Relaxed structures: P-3m1 Pr2O3(0001) on F-43m ZnS(111)B

4 cells of Pr2O3(0001) on 4 of ZnS(111)B, with [2-1-10] along [10-1]; the film is strained by −2.2% and −2.2% in the plane and +2.9% along its normal. The learned potential PET-MAD placed the film on the substrate, for up to three pairs of terminations. DFT then relaxed up to 6 Å on each side of the interface, with the rest of the substrate held and the rest of the film rigid, and the same atoms of each slab alone.

The interface (36 O, 24 Pr, 32 S and 32 Zn atoms), relaxed in r2SCAN+rVV10:
124
Lattice="7.595 0 0 3.7975 6.5775 0 0 0 56" pbc="T T F"
Zn 5.695 1.235 7.128
Zn 3.918 4.321 7.126
Zn 7.482 4.325 7.128
S 3.657 2.116 7.226
S 7.733 2.116 7.227
S 5.697 5.645 7.23
S 9.497 5.485 7.271
Zn 3.785 2.186 9.547
Zn 7.609 2.187 9.549
Zn 5.697 5.496 9.55
Zn 9.496 5.483 9.648
S 0.006 0.004 10.376
S 3.794 0.004 10.376
S 1.9 3.284 10.376
S 5.697 3.288 10.36
Zn 0 0 12.694
Zn 3.798 0 12.694
Zn 1.899 3.289 12.694
Zn 5.696 3.289 12.694
S 1.899 1.096 13.469
S 5.696 1.096 13.469
S 3.798 4.385 13.469
S 7.595 4.385 13.469
Zn 1.899 1.096 15.795
Zn 5.696 1.096 15.795
Zn 3.798 4.385 15.795
Zn 7.595 4.385 15.795
S 3.798 2.192 16.57
S 7.595 2.192 16.57
S 5.696 5.481 16.57
S 9.494 5.481 16.57
Zn 3.798 2.192 18.895
Zn 7.595 2.192 18.895
Zn 5.696 5.481 18.895
Zn 9.494 5.481 18.895
S 0 0 19.67
S 3.798 0 19.67
S 1.899 3.289 19.67
S 5.696 3.289 19.67
Zn 0 0 21.996
Zn 3.798 0 21.996
Zn 1.899 3.289 21.996
Zn 5.696 3.289 21.996
S 1.899 1.096 22.771
S 5.696 1.096 22.771
S 3.798 4.385 22.771
S 7.595 4.385 22.771
Zn 1.889 1.099 25.095
Zn 5.701 1.099 25.095
Zn 3.795 4.384 25.105
Zn 7.593 4.375 25.095
S 3.795 2.185 25.851
S 7.592 2.191 25.925
S 5.7 5.483 25.851
S 9.486 5.483 25.851
Zn 3.793 2.064 28.16
Zn 5.802 5.542 28.16
Zn 9.38 5.543 28.16
Zn 7.591 2.19 28.262
S 1.917 3.299 29.012
S 5.67 3.3 29.012
S 3.793 6.549 29.012
S 7.591 6.575 29.126
Zn 3.793 4.383 29.855
O 3.791 4.381 31.723
O 1.872 1.104 31.818
O 5.709 1.104 31.818
O 7.588 4.359 31.818
Pr 7.588 6.574 32.319
Pr 7.588 0.04 32.479
Pr 5.727 3.263 32.479
Pr 9.449 3.263 32.478
O 3.79 2.23 33.997
O 7.588 2.189 33.974
O 5.653 5.457 33.997
O 9.522 5.457 33.996
Pr 1.899 1.088 35.518
Pr 5.681 1.088 35.518
Pr 3.79 4.381 35.525
Pr 7.588 4.391 35.518
O 7.588 0.008 36.215
O 5.699 3.279 36.215
O 9.476 3.279 36.215
O 7.588 6.574 36.218
O 1.891 1.092 37.974
O 5.689 1.092 37.974
O 3.79 4.381 37.974
O 7.587 4.381 37.974
Pr 5.689 3.285 38.662
Pr 9.486 3.285 38.662
Pr 7.587 6.573 38.662
Pr 11.385 6.573 38.662
O 3.791 2.188 40.202
O 7.588 2.188 40.202
O 5.689 5.477 40.202
O 9.487 5.477 40.202
Pr 1.891 1.092 41.741
Pr 5.689 1.092 41.741
Pr 3.79 4.381 41.741
Pr 7.588 4.381 41.741
O 5.689 3.285 42.429
O 9.486 3.285 42.429
O 7.588 6.574 42.429
O 11.385 6.574 42.429
O 1.893 1.091 44.214
O 5.69 1.091 44.214
O 3.791 4.38 44.214
O 7.589 4.38 44.214
Pr 5.687 3.286 44.935
Pr 9.484 3.286 44.935
Pr 7.585 6.574 44.935
Pr 11.383 6.574 44.935
O 3.794 2.182 46.489
O 7.591 2.182 46.489
O 5.692 5.471 46.489
O 9.49 5.471 46.489
Pr 1.89 1.094 48.073
Pr 5.687 1.094 48.073
Pr 3.788 4.383 48.073
Pr 7.586 4.383 48.073
O 5.688 3.285 48.783
O 9.486 3.285 48.783
O 7.587 6.574 48.783
O 11.384 6.574 48.783

The strained slab of P-3m1 Pr2O3(0001) alone (36 O and 24 Pr atoms), relaxed in r2SCAN+rVV10:
60
Lattice="7.595 0 0 3.7975 6.5775 0 0 0 30.24" pbc="T T F"
O 1.887 1.09 6.646
O 5.685 1.09 6.646
O 3.786 4.378 6.646
O 7.583 4.378 6.646
Pr 5.684 3.282 7.346
Pr 9.482 3.282 7.346
Pr 7.583 6.571 7.346
Pr 11.381 6.571 7.346
O 3.786 2.187 8.902
O 7.584 2.187 8.902
O 5.685 5.475 8.902
O 9.482 5.475 8.902
Pr 1.887 1.09 10.435
Pr 5.685 1.09 10.435
Pr 3.786 4.379 10.435
Pr 7.583 4.379 10.435
O 5.685 3.282 11.133
O 9.482 3.282 11.133
O 7.584 6.571 11.133
O 11.381 6.571 11.133
O 1.887 1.09 12.893
O 5.685 1.09 12.893
O 3.786 4.379 12.893
O 7.584 4.379 12.893
Pr 5.685 3.282 13.581
Pr 9.482 3.282 13.581
Pr 7.584 6.571 13.581
Pr 11.381 6.571 13.581
O 3.787 2.186 15.121
O 7.584 2.186 15.121
O 5.686 5.475 15.121
O 9.483 5.475 15.121
Pr 1.888 1.09 16.66
Pr 5.685 1.09 16.66
Pr 3.787 4.379 16.66
Pr 7.584 4.379 16.66
O 5.685 3.283 17.348
O 9.483 3.283 17.348
O 7.584 6.571 17.348
O 11.381 6.571 17.348
O 1.889 1.089 19.133
O 5.687 1.089 19.133
O 3.788 4.378 19.133
O 7.585 4.378 19.133
Pr 5.683 3.283 19.854
Pr 9.481 3.283 19.854
Pr 7.582 6.572 19.854
Pr 11.379 6.572 19.854
O 3.79 2.179 21.408
O 7.588 2.179 21.408
O 5.689 5.468 21.408
O 9.486 5.468 21.408
Pr 1.886 1.092 22.992
Pr 5.684 1.092 22.992
Pr 3.785 4.38 22.992
Pr 7.582 4.38 22.992
O 5.684 3.283 23.702
O 9.482 3.283 23.702
O 7.583 6.572 23.702
O 11.381 6.572 23.702

The interface (36 O, 24 Pr, 32 S and 32 Zn atoms), relaxed in r2SCAN+rVV10:
124
Lattice="7.595 0 0 3.7975 6.5775 0 0 0 57.6" pbc="T T F"
S 5.033 0.703 6.706
Zn 3.96 1.877 8.299
Zn 9.3 5.765 8.308
Zn 7.683 2.244 9.007
S 2.047 3.372 9.062
Zn 5.662 5.463 9.274
S 7.522 0.006 9.403
S 5.664 3.227 9.4
S 7.532 6.544 9.674
Zn 1.961 3.324 11.49
Zn 7.583 0.013 11.753
Zn 5.701 3.275 11.752
Zn 7.558 6.557 11.929
S 5.692 1.096 12.54
S 1.864 1.172 12.5
S 7.644 4.317 12.5
S 3.797 4.386 12.48
Zn 1.899 1.096 14.831
Zn 5.696 1.096 14.831
Zn 3.798 4.385 14.831
Zn 7.595 4.385 14.831
S 3.798 2.192 15.606
S 7.595 2.192 15.606
S 5.696 5.481 15.606
S 9.494 5.481 15.606
Zn 3.798 2.192 17.932
Zn 7.595 2.192 17.932
Zn 5.696 5.481 17.932
Zn 9.494 5.481 17.932
S 0 0 18.707
S 3.798 0 18.707
S 1.899 3.289 18.707
S 5.696 3.289 18.707
Zn 0 0 21.032
Zn 3.798 0 21.032
Zn 1.899 3.289 21.032
Zn 5.696 3.289 21.032
S 1.899 1.096 21.808
S 5.696 1.096 21.808
S 3.798 4.385 21.808
S 7.595 4.385 21.808
Zn 1.899 1.096 24.133
Zn 5.696 1.096 24.133
Zn 3.798 4.385 24.133
Zn 7.595 4.385 24.133
S 3.798 2.192 24.908
S 7.595 2.192 24.908
S 5.696 5.481 24.908
S 9.494 5.481 24.908
Zn 3.8 2.194 27.234
Zn 7.584 2.194 27.234
Zn 5.692 5.471 27.234
Zn 9.491 5.479 27.231
S 0.013 0.008 28.037
S 3.776 0.007 28.034
S 1.894 3.267 28.034
S 5.691 3.286 27.953
Zn 5.686 3.282 30.272
Zn 9.483 3.696 30.323
Zn 7.943 6.364 30.322
Zn 11.024 6.365 30.324
S 5.684 1.163 31.161
S 3.85 4.342 31.161
S 7.521 4.342 31.161
O 0.018 0.011 33.615
O 3.749 0.012 33.614
O 1.885 3.241 33.614
O 5.682 3.28 33.7
Pr 5.681 1.078 34.306
Pr 3.774 4.381 34.306
Pr 7.589 4.382 34.305
Pr 1.883 1.087 34.421
O 3.77 2.177 35.901
O 7.59 2.177 35.901
O 5.681 5.484 35.901
O 9.477 5.471 35.861
Pr 5.68 3.279 37.403
Pr 9.477 3.28 37.423
Pr 7.579 6.567 37.423
Pr 11.374 6.567 37.423
O 1.882 1.086 38.118
O 5.679 1.087 38.117
O 3.781 4.375 38.118
O 7.577 4.375 38.118
O 5.679 3.279 39.874
O 9.477 3.279 39.874
O 7.578 6.568 39.874
O 11.376 6.568 39.874
Pr 1.882 1.087 40.562
Pr 5.679 1.087 40.562
Pr 3.781 4.376 40.562
Pr 7.578 4.376 40.562
O 3.781 2.183 42.102
O 7.579 2.183 42.102
O 5.68 5.472 42.102
O 9.478 5.472 42.102
Pr 5.68 3.279 43.641
Pr 9.477 3.279 43.641
Pr 7.579 6.568 43.641
Pr 11.376 6.568 43.641
O 1.882 1.087 44.328
O 5.68 1.087 44.328
O 3.781 4.375 44.328
O 7.579 4.375 44.328
O 5.681 3.28 46.114
O 9.479 3.28 46.114
O 7.58 6.569 46.114
O 11.377 6.569 46.114
Pr 1.88 1.086 46.835
Pr 5.678 1.086 46.835
Pr 3.779 4.375 46.835
Pr 7.576 4.375 46.835
O 3.785 2.19 48.389
O 7.582 2.19 48.389
O 5.684 5.479 48.389
O 9.481 5.479 48.389
Pr 5.678 3.278 49.973
Pr 9.476 3.278 49.973
Pr 7.577 6.566 49.973
Pr 11.374 6.566 49.973
O 1.881 1.086 50.683
O 5.679 1.086 50.683
O 3.78 4.375 50.683
O 7.578 4.375 50.683
